Relaxed structures: F-43m AlAs(110) on Pmc21 AlInN2(100) [wurtzite (11-20)]

4 cells of AlAs(110) on 3 of AlInN2(100), with [001] along [010]; the film is strained by +1.7% and +0.5% in the plane and −0.6% along its normal. The learned potential PET-MAD placed the film on the substrate, for up to three pairs of terminations. DFT then relaxed up to 6 Å on each side of the interface, with the rest of the substrate held and the rest of the film rigid, and the same atoms of each slab alone.

The strained slab of F-43m AlAs(110) alone (36 Al and 36 As atoms), relaxed in r2SCAN+rVV10:
72
Lattice="0 5.7621 0 -16.1045 0 0 0 0 30.24" pbc="T T F"
As -13.079 1.924 6.969
As -9.055 1.924 6.969
As -5.027 1.924 6.969
As -0.999 1.924 6.969
Al -15.091 3.087 7.638
Al -11.066 3.087 7.638
Al -7.04 3.085 7.64
Al -3.013 3.085 7.641
Al -13.074 0.645 9.063
Al -9.048 0.645 9.063
Al -5.022 0.645 9.064
Al -0.995 0.645 9.064
As -15.088 4.973 9.162
As -11.062 4.973 9.162
As -7.036 4.974 9.163
As -3.01 4.974 9.163
As -13.074 2.058 11.122
As -9.048 2.058 11.122
As -5.022 2.058 11.122
As -0.995 2.058 11.122
Al -15.086 3.503 11.155
Al -11.06 3.503 11.155
Al -7.034 3.503 11.155
Al -3.007 3.503 11.155
Al -13.075 0.632 13.126
Al -9.049 0.632 13.126
Al -5.023 0.632 13.126
Al -0.997 0.632 13.126
As -15.088 4.962 13.126
As -11.062 4.962 13.126
As -7.036 4.962 13.126
As -3.01 4.962 13.126
As -13.075 2.081 15.117
As -9.049 2.081 15.117
As -5.023 2.081 15.117
As -0.997 2.081 15.117
Al -15.088 3.514 15.117
Al -11.062 3.514 15.117
Al -7.036 3.514 15.117
Al -3.01 3.514 15.117
Al -13.075 0.632 17.108
Al -9.049 0.632 17.108
Al -5.023 0.632 17.108
Al -0.997 0.632 17.108
As -15.088 4.962 17.109
As -11.062 4.962 17.109
As -7.036 4.962 17.109
As -3.01 4.962 17.109
As -13.073 2.054 19.115
As -9.047 2.054 19.115
As -5.021 2.054 19.115
As -0.995 2.054 19.115
Al -15.086 3.5 19.08
Al -11.06 3.5 19.08
Al -7.033 3.5 19.08
Al -3.007 3.5 19.08
As -15.088 4.976 21.074
As -11.062 4.976 21.074
As -7.036 4.976 21.074
As -3.01 4.976 21.074
Al -13.074 0.647 21.176
Al -9.047 0.647 21.176
Al -5.021 0.647 21.176
Al -0.995 0.647 21.176
Al -15.091 3.089 22.6
Al -11.065 3.089 22.6
Al -7.039 3.089 22.6
Al -3.013 3.089 22.6
As -13.079 1.928 23.271
As -9.053 1.928 23.271
As -5.027 1.928 23.271
As -1 1.928 23.271

The interface (72 Al, 36 As, 36 In and 72 N atoms), relaxed in r2SCAN+rVV10:
216
Lattice="0 5.7621 0 -16.1045 0 0 0 0 50.4" pbc="T T F"
In -13.349 0.914 7.322
In -7.981 0.914 7.322
In -2.613 0.914 7.322
N -11.294 1.071 7.28
N -5.925 1.071 7.28
N -0.557 1.071 7.28
N -13.979 4.695 7.283
N -8.611 4.695 7.283
N -3.243 4.695 7.283
In -16.035 4.851 7.32
In -10.666 4.851 7.32
In -5.298 4.851 7.32
Al -10.748 1.951 8.841
Al -5.379 1.951 8.841
Al -0.011 1.951 8.841
N -14.235 2.113 8.826
N -8.867 2.113 8.826
N -3.499 2.113 8.826
N -11.55 3.653 8.825
N -6.182 3.653 8.825
N -0.814 3.653 8.825
Al -13.431 3.813 8.842
Al -8.063 3.813 8.842
Al -2.695 3.813 8.842
In -13.43 1.01 10.505
In -8.062 1.01 10.505
In -2.693 1.01 10.505
N -11.246 1.095 10.508
N -5.878 1.095 10.508
N -0.51 1.095 10.508
N -13.929 4.669 10.509
N -8.561 4.669 10.509
N -3.193 4.669 10.509
In -10.745 4.753 10.505
In -5.377 4.753 10.505
In -0.009 4.753 10.505
Al -16.093 1.957 12.141
Al -10.725 1.957 12.141
Al -5.357 1.957 12.141
N -14.217 2.109 12.141
N -8.849 2.109 12.141
N -3.481 2.109 12.141
N -11.533 3.653 12.141
N -6.164 3.653 12.141
N -0.796 3.653 12.141
Al -13.409 3.805 12.141
Al -8.041 3.805 12.141
Al -2.673 3.805 12.141
In -13.416 1.014 13.785
In -8.048 1.014 13.785
In -2.68 1.014 13.785
N -11.235 1.093 13.785
N -5.867 1.093 13.785
N -0.499 1.093 13.785
In -16.101 4.748 13.785
N -13.919 4.669 13.785
In -10.732 4.748 13.785
N -8.551 4.669 13.785
In -5.364 4.748 13.785
N -3.183 4.669 13.785
Al -16.093 1.957 15.429
Al -10.725 1.957 15.429
Al -5.357 1.957 15.429
N -14.217 2.109 15.429
N -8.849 2.109 15.429
N -3.481 2.109 15.429
N -11.533 3.653 15.429
N -6.164 3.653 15.429
N -0.796 3.653 15.429
Al -13.409 3.805 15.429
Al -8.041 3.805 15.429
Al -2.673 3.805 15.429
In -13.416 1.014 17.073
In -8.048 1.014 17.073
In -2.68 1.014 17.073
N -11.235 1.093 17.073
N -5.867 1.093 17.073
N -0.499 1.093 17.073
In -16.101 4.748 17.073
N -13.919 4.669 17.073
In -10.732 4.748 17.073
N -8.551 4.669 17.073
In -5.364 4.748 17.073
N -3.183 4.669 17.073
Al -16.093 1.957 18.717
Al -10.725 1.957 18.717
Al -5.357 1.957 18.717
N -14.217 2.109 18.717
N -8.849 2.109 18.717
N -3.481 2.109 18.717
N -11.533 3.653 18.717
N -6.164 3.653 18.717
N -0.796 3.653 18.717
Al -13.409 3.805 18.717
Al -8.041 3.805 18.717
Al -2.673 3.805 18.717
In -13.416 1.014 20.361
In -8.048 1.014 20.361
In -2.68 1.014 20.361
N -11.235 1.093 20.361
N -5.867 1.093 20.361
N -0.499 1.093 20.361
In -16.101 4.748 20.361
N -13.919 4.669 20.361
In -10.732 4.748 20.361
N -8.551 4.669 20.361
In -5.364 4.748 20.361
N -3.183 4.669 20.361
Al -16.084 1.959 21.948
Al -10.73 1.936 21.98
Al -5.349 1.978 21.964
N -8.846 2.099 22.042
N -3.469 2.124 22.023
N -11.522 3.638 22.012
N -6.153 3.678 22.026
N -0.779 3.658 21.997
Al -13.4 3.791 22.008
Al -8.03 3.805 21.982
Al -2.662 3.822 21.979
N -14.187 2.071 22.084
N -0.556 1.011 23.475
N -5.859 1.057 23.55
N -11.225 0.986 23.606
N -8.614 4.691 23.581
N -3.238 4.746 23.578
In -8.011 0.999 23.666
In -2.725 1.055 23.719
In -16.099 4.732 23.703
N -13.916 4.654 23.662
In -13.422 1 23.814
In -10.796 4.662 23.761
In -5.405 4.73 23.794
Al -0.128 1.991 24.95
Al -10.586 1.963 25.051
Al -5.384 2.02 25.09
Al -8.078 3.808 25.123
Al -2.607 3.857 25.069
N -0.873 3.559 25.187
Al -13.424 3.69 25.23
N -3.563 2.306 25.348
N -11.64 3.372 25.257
N -6.327 3.532 25.281
N -8.773 2.105 25.43
N -14.449 2.102 25.476
As -1.302 0.302 26.917
As -5.494 0.298 26.987
Al -7.802 1.461 26.963
As -9.365 5.343 27.005
Al -3.366 1.594 27.069
Al -14.986 1.399 27.158
As -13.444 5.338 27.165
Al -11.406 0.743 27.589
Al -1.304 4.498 28.839
Al -5.46 4.469 28.86
As -15.491 2.865 29.043
As -7.397 2.875 28.953
As -3.373 3.135 28.953
As -11.414 2.67 29.082
Al -9.433 4.153 29.135
Al -13.43 4.099 29.226
Al -3.38 1.531 30.909
As -5.378 0.021 30.966
As -1.391 0.011 30.971
Al -15.503 1.412 31.02
Al -7.374 1.441 30.975
As -13.454 5.743 31.041
As -9.397 5.732 31.016
Al -11.417 1.333 31.114
As -15.458 2.88 32.992
As -11.432 2.88 32.992
As -7.405 2.88 32.992
As -3.379 2.88 32.992
Al -13.445 4.312 32.992
Al -9.418 4.312 32.992
Al -5.392 4.312 32.992
Al -1.366 4.312 32.992
Al -15.458 1.431 34.983
Al -11.431 1.431 34.983
Al -7.405 1.431 34.983
Al -3.379 1.431 34.983
As -13.445 5.761 34.983
As -9.418 5.761 34.983
As -5.392 5.761 34.983
As -1.366 5.761 34.983
As -15.458 2.88 36.974
As -11.432 2.88 36.974
As -7.405 2.88 36.974
As -3.379 2.88 36.974
Al -13.445 4.312 36.974
Al -9.418 4.312 36.974
Al -5.392 4.312 36.974
Al -1.366 4.312 36.974
Al -15.455 1.417 38.946
Al -11.429 1.417 38.946
Al -7.403 1.417 38.946
Al -3.377 1.417 38.946
As -13.443 5.734 38.98
As -9.417 5.734 38.98
As -5.391 5.734 38.98
As -1.364 5.734 38.98
As -15.458 2.893 40.939
As -11.432 2.893 40.939
As -7.406 2.893 40.939
As -3.38 2.893 40.939
Al -13.443 4.327 41.041
Al -9.417 4.327 41.041
Al -5.391 4.327 41.041
Al -1.365 4.327 41.041
Al -15.461 1.006 42.465
Al -11.435 1.006 42.465
Al -7.409 1.006 42.465
Al -3.383 1.006 42.465
As -13.449 5.607 43.137
As -9.422 5.607 43.137
As -5.396 5.607 43.137
As -1.37 5.607 43.137
